Relaxed structures from a DFT study of Ar on Ru's site at the prismatic ⟨a⟩ edge dislocation in Ru (P63/mmc)

They can include metastable forms and reference structures, such as a clean host or a free molecule. Learned potentials proposed many of the starting structures, and made any amorphous part.

The defect in the dipole's cell (ArRu647), relaxed in PBEsol with the first 422 atoms held:
648
Lattice="36.5623 0 0 1.2785 27.9945 0 0 0 8.4954" pbc="T T T"
Ru 19.19 1.385 0.001
Ru 16.396 1.511 0.001
Ru 13.59 1.647 0.001
Ru 35.95 1.571 0.001
Ru 2.203 1.706 0.001
Ru 5.069 1.844 0.001
Ru 10.767 1.772 0.001
Ru 7.897 1.909 0.001
Ru 20.654 3.629 0.001
Ru 17.89 3.741 0.001
Ru 31.65 3.666 0.001
Ru 34.426 3.784 0.001
Ru 0.657 3.914 0.001
Ru 15.121 3.865 0.001
Ru 12.313 3.998 0.001
Ru 3.474 4.056 0.001
Ru 9.509 4.143 0.001
Ru 6.395 4.243 0.001
Ru 22.066 5.915 0.001
Ru 24.777 5.869 0.001
Ru 27.488 5.876 0.001
Ru 30.207 5.932 0.001
Ru 19.352 6 0.001
Ru 32.933 6.026 0.001
Ru 16.627 6.112 0.001
Ru 35.669 6.143 0.001
Ru 13.882 6.231 0.001
Ru 1.887 6.271 0.001
Ru 4.671 6.44 0
Ru 8.126 6.424 0.002
Ru 11.076 6.373 0.001
Ru 23.445 8.224 0.001
Ru 26.122 8.202 0.002
Ru 28.802 8.229 0.001
Ru 20.774 8.295 0.001
Ru 31.477 8.304 0.001
Ru 18.115 8.397 0.001
Ru 34.137 8.417 0.001
Ru 15.479 8.521 0.001
Ru 36.764 8.554 0.001
Ru 2.775 8.739 0.001
Ru 12.884 8.674 0.001
Ru 5.314 8.927 0
Ru 10.343 8.872 0.001
Ru 7.816 8.973 0
Ru 24.787 10.545 0.002
Ru 27.44 10.544 0.001
Ru 22.142 10.601 0.001
Ru 30.089 10.6 0.002
Ru 19.509 10.702 0.001
Ru 32.725 10.705 0.001
Ru 16.89 10.828 0.001
Ru 35.343 10.842 0.001
Ru 1.378 11.002 0.001
Ru 14.286 10.968 0.001
Ru 11.699 11.111 0
Ru 3.963 11.15 0
Ru 9.12 11.232 0
Ru 6.54 11.268 0
Ru 20.863 13.015 0.002
Ru 18.256 13.143 0.001
Ru 15.657 13.281 0.001
Ru 36.562 13.297 0.001
Ru 2.6 13.446 0.001
Ru 13.059 13.422 0.001
Ru 10.453 13.534 0
Ru 5.211 13.555 0
Ru 7.834 13.588 0
Ru 19.609 15.453 0.001
Ru 17.01 15.596 0.001
Ru 1.245 15.732 0.001
Ru 14.404 15.726 0.001
Ru 3.868 15.844 0.001
Ru 11.784 15.834 0.001
Ru 6.508 15.903 0
Ru 9.151 15.898 0
Ru 18.384 17.911 0.001
Ru 15.769 18.034 0.001
Ru 2.503 18.141 0.001
Ru 13.133 18.141 0.001
Ru 5.159 18.216 0.001
Ru 7.822 18.243 0
Ru 10.483 18.217 0.001
Ru 17.189 20.329 0.001
Ru 14.523 20.439 0.001
Ru 3.776 20.514 0.001
Ru 11.845 20.524 0.001
Ru 6.469 20.566 0.001
Ru 9.158 20.57 0.001
Ru 15.982 22.708 0.001
Ru 13.249 22.813 0.001
Ru 5.077 22.868 0.001
Ru 7.804 22.904 0.001
Ru 10.526 22.884 0.001
Ru 17.467 24.945 0.001
Ru 3.651 25.136 0.001
Ru 14.694 25.067 0.001
Ru 6.417 25.216 0.001
Ru 9.171 25.229 0.001
Ru 11.925 25.176 0.001
Ru 18.981 27.157 0.001
Ru 16.175 27.292 0.001
Ru 2.173 27.36 0.001
Ru 13.38 27.418 0.001
Ru 4.981 27.483 0.001
Ru 10.567 27.534 0.001
Ru 7.786 27.562 0.001
Ru 17.763 0.703 2.125
Ru 14.957 0.839 2.125
Ru 0.827 0.902 2.125
Ru 3.659 1.037 2.125
Ru 12.157 0.965 2.125
Ru 6.496 1.134 2.125
Ru 9.307 1.102 2.125
Ru 19.245 2.928 2.125
Ru 16.472 3.05 2.125
Ru 33.07 2.978 2.125
Ru 35.86 3.106 2.125
Ru 2.108 3.243 2.125
Ru 13.678 3.187 2.125
Ru 10.872 3.315 2.124
Ru 4.968 3.399 2.125
Ru 7.934 3.515 2.124
Ru 23.413 5.112 2.125
Ru 26.134 5.093 2.125
Ru 28.861 5.13 2.125
Ru 20.689 5.183 2.125
Ru 31.595 5.213 2.125
Ru 17.957 5.288 2.125
Ru 34.339 5.323 2.125
Ru 0.541 5.446 2.125
Ru 15.217 5.404 2.125
Ru 12.43 5.527 2.125
Ru 3.346 5.568 2.125
Ru 6.318 5.638 2.125
Ru 9.603 5.611 2.124
Ru 24.779 7.427 2.125
Ru 27.469 7.432 2.125
Ru 22.092 7.472 2.125
Ru 30.161 7.484 2.125
Ru 19.414 7.556 2.125
Ru 32.845 7.577 2.125
Ru 16.748 7.666 2.125
Ru 35.508 7.695 2.125
Ru 1.57 7.84 2.125
Ru 14.112 7.795 2.125
Ru 4.108 8.04 2.125
Ru 6.596 8.019 2.122
Ru 11.534 7.96 2.124
Ru 9.025 8.075 2.125
Ru 23.453 9.779 2.125
Ru 26.115 9.755 2.125
Ru 28.778 9.782 2.125
Ru 20.803 9.855 2.125
Ru 31.433 9.858 2.125
Ru 18.169 9.961 2.125
Ru 34.069 9.974 2.125
Ru 15.552 10.085 2.125
Ru 36.681 10.11 2.125
Ru 12.957 10.219 2.124
Ru 2.706 10.267 2.124
Ru 5.28 10.43 2.124
Ru 10.38 10.374 2.124
Ru 7.823 10.495 2.124
Ru 22.152 12.162 2.125
Ru 19.533 12.269 2.125
Ru 16.926 12.399 2.125
Ru 35.298 12.409 2.125
Ru 14.328 12.541 2.125
Ru 1.331 12.571 2.125
Ru 3.927 12.704 2.124
Ru 11.735 12.678 2.124
Ru 6.529 12.803 2.124
Ru 9.135 12.777 2.124
Ru 20.877 14.573 2.125
Ru 18.28 14.714 2.125
Ru 15.679 14.852 2.125
Ru 2.579 14.997 2.124
Ru 13.073 14.981 2.124
Ru 5.198 15.096 2.124
Ru 7.83 15.126 2.124
Ru 10.457 15.081 2.124
Ru 17.046 17.167 2.125
Ru 14.427 17.294 2.125
Ru 3.847 17.399 2.124
Ru 11.796 17.395 2.124
Ru 6.497 17.454 2.124
Ru 9.149 17.451 2.124
Ru 18.457 19.474 2.125
Ru 15.822 19.598 2.125
Ru 13.163 19.7 2.124
Ru 5.136 19.769 2.124
Ru 7.815 19.795 2.124
Ru 10.493 19.772 2.124
Ru 17.312 21.883 2.125
Ru 14.585 21.995 2.125
Ru 3.73 22.066 2.125
Ru 6.45 22.121 2.124
Ru 9.16 22.127 2.124
Ru 11.872 22.081 2.124
Ru 16.049 24.255 2.125
Ru 5.052 24.422 2.124
Ru 10.537 24.442 2.125
Ru 13.284 24.367 2.125
Ru 7.796 24.463 2.124
Ru 17.544 26.485 2.125
Ru 14.748 26.611 2.125
Ru 3.606 26.682 2.125
Ru 11.949 26.733 2.125
Ru 6.4 26.777 2.125
Ru 9.174 26.795 2.124
Ru 19.19 1.385 4.249
Ru 16.396 1.511 4.249
Ru 13.59 1.647 4.249
Ru 35.95 1.571 4.249
Ru 2.203 1.706 4.249
Ru 5.069 1.844 4.248
Ru 10.767 1.772 4.249
Ru 7.897 1.909 4.248
Ru 20.654 3.629 4.249
Ru 17.89 3.741 4.249
Ru 31.65 3.666 4.249
Ru 34.426 3.784 4.249
Ru 0.657 3.914 4.249
Ru 15.121 3.864 4.249
Ru 12.313 3.998 4.249
Ru 3.474 4.056 4.248
Ru 9.509 4.143 4.249
Ru 6.395 4.243 4.249
Ru 22.066 5.915 4.249
Ru 24.777 5.869 4.249
Ru 27.488 5.876 4.249
Ru 30.207 5.932 4.249
Ru 19.352 6 4.249
Ru 32.933 6.026 4.249
Ru 16.627 6.112 4.249
Ru 35.669 6.143 4.249
Ru 13.882 6.231 4.248
Ru 1.887 6.271 4.248
Ru 4.671 6.439 4.248
Ru 8.126 6.424 4.25
Ru 11.076 6.373 4.249
Ru 23.445 8.224 4.249
Ru 26.122 8.202 4.249
Ru 28.802 8.229 4.249
Ru 20.774 8.295 4.249
Ru 31.477 8.304 4.249
Ru 18.115 8.397 4.249
Ru 34.137 8.417 4.249
Ru 15.479 8.521 4.249
Ru 36.764 8.554 4.249
Ru 2.775 8.739 4.248
Ru 12.884 8.674 4.248
Ru 5.314 8.927 4.248
Ru 10.343 8.872 4.249
Ru 7.816 8.973 4.247
Ru 24.787 10.545 4.249
Ru 27.44 10.544 4.249
Ru 22.142 10.601 4.249
Ru 30.089 10.6 4.249
Ru 19.509 10.702 4.249
Ru 32.725 10.705 4.249
Ru 16.89 10.828 4.249
Ru 35.343 10.842 4.249
Ru 1.378 11.002 4.248
Ru 14.286 10.968 4.249
Ru 11.699 11.111 4.248
Ru 3.963 11.15 4.248
Ru 9.12 11.232 4.248
Ru 6.54 11.268 4.248
Ru 20.863 13.015 4.249
Ru 18.256 13.143 4.249
Ru 15.657 13.281 4.249
Ru 36.562 13.297 4.249
Ru 2.6 13.446 4.248
Ru 13.059 13.422 4.248
Ru 10.453 13.534 4.248
Ru 5.211 13.555 4.248
Ru 7.834 13.588 4.248
Ru 19.609 15.453 4.249
Ru 17.01 15.596 4.249
Ru 1.245 15.732 4.248
Ru 14.404 15.726 4.248
Ru 3.868 15.844 4.248
Ru 11.784 15.834 4.248
Ru 6.508 15.903 4.248
Ru 9.151 15.898 4.248
Ru 18.384 17.911 4.249
Ru 15.769 18.034 4.249
Ru 2.503 18.141 4.248
Ru 13.133 18.141 4.248
Ru 5.159 18.216 4.248
Ru 7.822 18.243 4.248
Ru 10.483 18.217 4.248
Ru 17.189 20.329 4.249
Ru 14.523 20.439 4.248
Ru 3.776 20.514 4.248
Ru 11.845 20.524 4.248
Ru 6.469 20.566 4.248
Ru 9.158 20.57 4.248
Ru 15.982 22.708 4.249
Ru 13.249 22.813 4.248
Ru 5.077 22.868 4.248
Ru 7.804 22.904 4.248
Ru 10.526 22.884 4.248
Ru 17.467 24.945 4.249
Ru 3.651 25.136 4.249
Ru 14.694 25.067 4.249
Ru 6.417 25.216 4.248
Ru 9.171 25.229 4.248
Ru 11.925 25.176 4.248
Ru 18.981 27.157 4.249
Ru 16.175 27.292 4.249
Ru 2.173 27.36 4.249
Ru 13.38 27.418 4.249
Ru 4.981 27.483 4.249
Ru 10.567 27.534 4.248
Ru 7.786 27.562 4.248
Ru 17.763 0.703 6.373
Ru 14.957 0.839 6.372
Ru 0.827 0.902 6.372
Ru 3.659 1.037 6.372
Ru 12.157 0.965 6.373
Ru 6.496 1.134 6.372
Ru 9.307 1.102 6.372
Ru 19.245 2.928 6.373
Ru 16.472 3.05 6.373
Ru 33.07 2.978 6.373
Ru 35.86 3.106 6.372
Ru 2.108 3.243 6.372
Ru 13.678 3.187 6.373
Ru 10.872 3.315 6.372
Ru 4.968 3.399 6.372
Ru 7.934 3.515 6.372
Ru 23.413 5.112 6.373
Ru 26.134 5.093 6.373
Ru 28.861 5.13 6.373
Ru 20.689 5.183 6.373
Ru 31.595 5.213 6.373
Ru 17.957 5.288 6.373
Ru 34.339 5.323 6.372
Ru 0.541 5.446 6.372
Ru 15.217 5.404 6.373
Ru 12.43 5.527 6.373
Ru 3.346 5.568 6.373
Ru 6.318 5.638 6.373
Ru 9.602 5.611 6.372
Ru 24.779 7.427 6.373
Ru 27.469 7.432 6.373
Ru 22.092 7.472 6.373
Ru 30.161 7.484 6.373
Ru 19.414 7.556 6.373
Ru 32.845 7.577 6.372
Ru 16.748 7.666 6.373
Ru 35.508 7.695 6.373
Ru 1.57 7.84 6.373
Ru 14.112 7.795 6.372
Ru 4.108 8.04 6.372
Ru 6.596 8.019 6.37
Ru 11.534 7.96 6.372
Ru 9.025 8.075 6.372
Ru 23.453 9.779 6.373
Ru 26.115 9.755 6.373
Ru 28.778 9.782 6.373
Ru 20.803 9.855 6.373
Ru 31.433 9.858 6.373
Ru 18.169 9.961 6.373
Ru 34.069 9.974 6.373
Ru 15.552 10.085 6.372
Ru 36.681 10.11 6.372
Ru 12.957 10.219 6.372
Ru 2.706 10.267 6.372
Ru 5.28 10.43 6.371
Ru 10.38 10.374 6.372
Ru 7.823 10.495 6.371
Ru 22.152 12.162 6.373
Ru 19.533 12.269 6.373
Ru 16.926 12.399 6.372
Ru 35.298 12.409 6.372
Ru 14.328 12.541 6.372
Ru 1.331 12.571 6.372
Ru 3.927 12.704 6.372
Ru 11.735 12.678 6.372
Ru 6.529 12.803 6.371
Ru 9.135 12.777 6.371
Ru 20.877 14.573 6.373
Ru 18.28 14.714 6.372
Ru 15.679 14.852 6.372
Ru 2.579 14.997 6.372
Ru 13.073 14.981 6.372
Ru 5.198 15.096 6.371
Ru 7.83 15.126 6.372
Ru 10.457 15.081 6.371
Ru 17.046 17.167 6.372
Ru 14.427 17.294 6.372
Ru 3.847 17.399 6.372
Ru 11.796 17.395 6.372
Ru 6.497 17.454 6.372
Ru 9.149 17.451 6.372
Ru 18.457 19.474 6.373
Ru 15.822 19.598 6.372
Ru 13.163 19.7 6.372
Ru 5.136 19.769 6.372
Ru 7.815 19.795 6.372
Ru 10.493 19.772 6.372
Ru 17.312 21.883 6.372
Ru 14.585 21.995 6.372
Ru 3.73 22.066 6.372
Ru 6.45 22.121 6.372
Ru 9.16 22.127 6.372
Ru 11.872 22.081 6.372
Ru 16.049 24.255 6.372
Ru 5.052 24.422 6.372
Ru 10.537 24.442 6.372
Ru 13.284 24.367 6.372
Ru 7.796 24.463 6.372
Ru 17.544 26.485 6.372
Ru 14.748 26.611 6.372
Ru 3.606 26.682 6.372
Ru 11.949 26.733 6.372
Ru 6.4 26.777 6.372
Ru 9.174 26.795 6.372
Ru 24.76 1.194 0.002
Ru 27.531 1.194 0.003
Ru 21.97 1.286 0.001
Ru 30.307 1.277 0.002
Ru 33.131 1.437 0.002
Ru 26.145 3.526 0.002
Ru 23.405 3.555 0.001
Ru 28.885 3.563 0.002
Ru 23.482 12.925 0.002
Ru 26.106 12.877 0.002
Ru 28.739 12.898 0.001
Ru 31.362 12.989 0.001
Ru 33.967 13.13 0.002
Ru 24.81 15.242 0.001
Ru 27.418 15.196 0.004
Ru 22.208 15.328 0.001
Ru 30.026 15.273 0.003
Ru 32.621 15.414 0.001
Ru 35.21 15.578 0.001
Ru 26.154 17.54 0.003
Ru 28.704 17.521 0
Ru 23.575 17.653 0.002
Ru 31.266 17.701 0.003
Ru 20.993 17.779 0.002
Ru 33.847 17.867 0.001
Ru 36.446 18.019 0.002
Ru 24.959 19.896 0.009
Ru 22.434 20.079 0.003
Ru 32.427 20.134 0
Ru 19.827 20.199 0.002
Ru 1.108 20.422 0.002
Ru 21.415 22.48 0.001
Ru 18.697 22.592 0.001
Ru 36.187 22.675 0.002
Ru 2.35 22.789 0.001
Ru 28.811 24.414 0.002
Ru 22.997 24.708 0.002
Ru 20.219 24.828 0
Ru 34.649 24.888 0.003
Ru 37.439 25.025 0
Ru 27.425 26.82 0.002
Ru 24.566 26.933 0.001
Ru 21.753 27.051 0.001
Ru 33.106 27.083 0.006
Ru 35.919 27.228 0
Ru 26.149 0.405 2.125
Ru 23.336 0.489 2.125
Ru 28.924 0.454 2.125
Ru 20.55 0.593 2.125
Ru 31.759 0.626 2.125
Ru 34.57 0.768 2.125
Ru 22.011 2.833 2.125
Ru 24.772 2.76 2.125
Ru 27.522 2.763 2.125
Ru 30.278 2.839 2.125
Ru 24.787 12.104 2.125
Ru 27.429 12.097 2.125
Ru 30.069 12.152 2.125
Ru 32.694 12.258 2.125
Ru 26.108 14.421 2.125
Ru 28.735 14.439 2.125
Ru 23.491 14.478 2.125
Ru 31.348 14.538 2.126
Ru 33.947 14.69 2.125
Ru 36.542 14.853 2.125
Ru 27.436 16.747 2.125
Ru 24.847 16.799 2.125
Ru 30.009 16.825 2.126
Ru 22.254 16.896 2.125
Ru 19.659 17.033 2.125
Ru 32.587 16.984 2.125
Ru 35.179 17.137 2.125
Ru 1.222 17.29 2.125
Ru 26.208 19.062 2.125
Ru 28.711 19.083 2.126
Ru 23.648 19.189 2.125
Ru 31.217 19.239 2.125
Ru 21.077 19.336 2.125
Ru 33.78 19.423 2.125
Ru 36.388 19.578 2.125
Ru 2.469 19.692 2.125
Ru 25.383 21.478 2.124
Ru 22.737 21.669 2.125
Ru 32.202 21.657 2.126
Ru 20 21.759 2.125
Ar 28.832 21.883 2.124
Ru 34.856 21.856 2.125
Ru 1.025 21.97 2.125
Ru 27.1 23.762 2.124
Ru 24.368 23.913 2.124
Ru 30.566 23.896 2.126
Ru 21.55 24.017 2.125
Ru 18.799 24.134 2.125
Ru 33.285 24.077 2.126
Ru 36.094 24.215 2.125
Ru 2.292 24.335 2.125
Ru 28.807 26.02 2.125
Ru 25.976 26.105 2.125
Ru 23.109 26.249 2.125
Ru 31.7 26.233 2.125
Ru 20.326 26.366 2.125
Ru 34.558 26.421 2.125
Ru 37.361 26.561 2.125
Ru 24.76 1.194 4.248
Ru 27.532 1.194 4.248
Ru 21.97 1.286 4.249
Ru 30.307 1.277 4.248
Ru 33.13 1.437 4.249
Ru 26.145 3.526 4.248
Ru 23.405 3.555 4.249
Ru 28.885 3.563 4.248
Ru 23.482 12.925 4.248
Ru 26.106 12.877 4.249
Ru 28.739 12.898 4.25
Ru 31.362 12.989 4.249
Ru 33.967 13.13 4.248
Ru 24.81 15.242 4.249
Ru 27.418 15.197 4.246
Ru 22.208 15.328 4.249
Ru 30.026 15.273 4.248
Ru 32.621 15.415 4.249
Ru 35.21 15.578 4.249
Ru 26.154 17.54 4.247
Ru 23.575 17.653 4.248
Ru 31.266 17.701 4.247
Ru 20.993 17.78 4.249
Ru 33.847 17.867 4.248
Ru 36.446 18.019 4.247
Ru 24.96 19.897 4.242
Ru 22.434 20.079 4.247
Ru 19.827 20.2 4.248
Ru 1.108 20.422 4.248
Ru 21.414 22.48 4.248
Ru 18.697 22.592 4.249
Ru 36.187 22.675 4.248
Ru 2.35 22.789 4.249
Ru 28.813 24.415 4.247
Ru 22.998 24.708 4.249
Ru 20.22 24.828 4.25
Ru 34.649 24.888 4.248
Ru 27.425 26.82 4.249
Ru 24.567 26.933 4.248
Ru 21.753 27.051 4.249
Ru 33.106 27.083 4.244
Ru 35.919 27.228 4.25
Ru 28.704 17.52 4.251
Ru 27.458 19.951 4.289
Ru 29.903 19.959 4.32
Ru 32.427 20.134 4.251
Ru 35.025 20.295 4.252
Ru 26.956 22.233 4.333
Ru 30.735 22.339 4.317
Ru 24.186 22.384 4.252
Ru 33.436 22.544 4.255
Ru 25.82 24.599 4.272
Ru 31.864 24.744 4.264
Ru 37.44 25.025 4.25
Ru 30.208 26.869 4.252
Ru 26.153 0.412 6.373
Ru 23.34 0.487 6.373
Ru 28.921 0.464 6.373
Ru 20.549 0.593 6.372
Ru 31.758 0.626 6.373
Ru 34.571 0.77 6.373
Ru 22.011 2.833 6.373
Ru 24.772 2.76 6.373
Ru 27.522 2.765 6.373
Ru 30.279 2.84 6.373
Ru 24.786 12.104 6.373
Ru 27.428 12.095 6.373
Ru 30.069 12.149 6.373
Ru 32.695 12.258 6.373
Ru 26.106 14.416 6.373
Ru 28.734 14.438 6.373
Ru 23.489 14.474 6.373
Ru 31.35 14.535 6.373
Ru 33.949 14.687 6.373
Ru 36.543 14.852 6.373
Ru 27.424 16.721 6.373
Ru 24.843 16.795 6.373
Ru 30.01 16.817 6.373
Ru 22.252 16.894 6.373
Ru 19.658 17.033 6.373
Ru 32.588 16.976 6.373
Ru 35.18 17.14 6.373
Ru 1.222 17.29 6.372
Ru 26.181 19.035 6.372
Ru 28.67 19.036 6.373
Ru 23.64 19.191 6.373
Ru 31.226 19.222 6.373
Ru 21.075 19.336 6.373
Ru 33.784 19.421 6.373
Ru 36.389 19.576 6.373
Ru 2.471 19.692 6.372
Ru 25.379 21.468 6.373
Ru 29.186 21.579 6.378
Ru 22.739 21.667 6.372
Ru 32.147 21.678 6.373
Ru 19.999 21.758 6.373
Ru 34.862 21.852 6.373
Ru 1.023 21.97 6.373
Ru 27.241 23.732 6.371
Ru 24.361 23.909 6.372
Ru 30.486 23.91 6.374
Ru 21.557 24.017 6.372
Ru 18.798 24.134 6.373
Ru 33.289 24.079 6.373
Ru 36.088 24.215 6.373
Ru 2.294 24.334 6.373
Ru 28.799 26.022 6.373
Ru 25.979 26.132 6.373
Ru 23.112 26.25 6.373
Ru 31.721 26.272 6.373
Ru 20.326 26.366 6.372
Ru 34.548 26.424 6.373
Ru 37.362 26.561 6.373
Ru 29.903 19.957 8.427
Ru 26.957 22.236 8.411
Ru 30.737 22.338 8.431
Ru 27.458 19.953 8.455
Ru 35.025 20.295 8.494
Ru 24.186 22.384 8.493
Ru 33.436 22.544 8.491
Ru 25.819 24.599 8.474
Ru 31.864 24.744 8.482
Ru 30.209 26.869 8.494
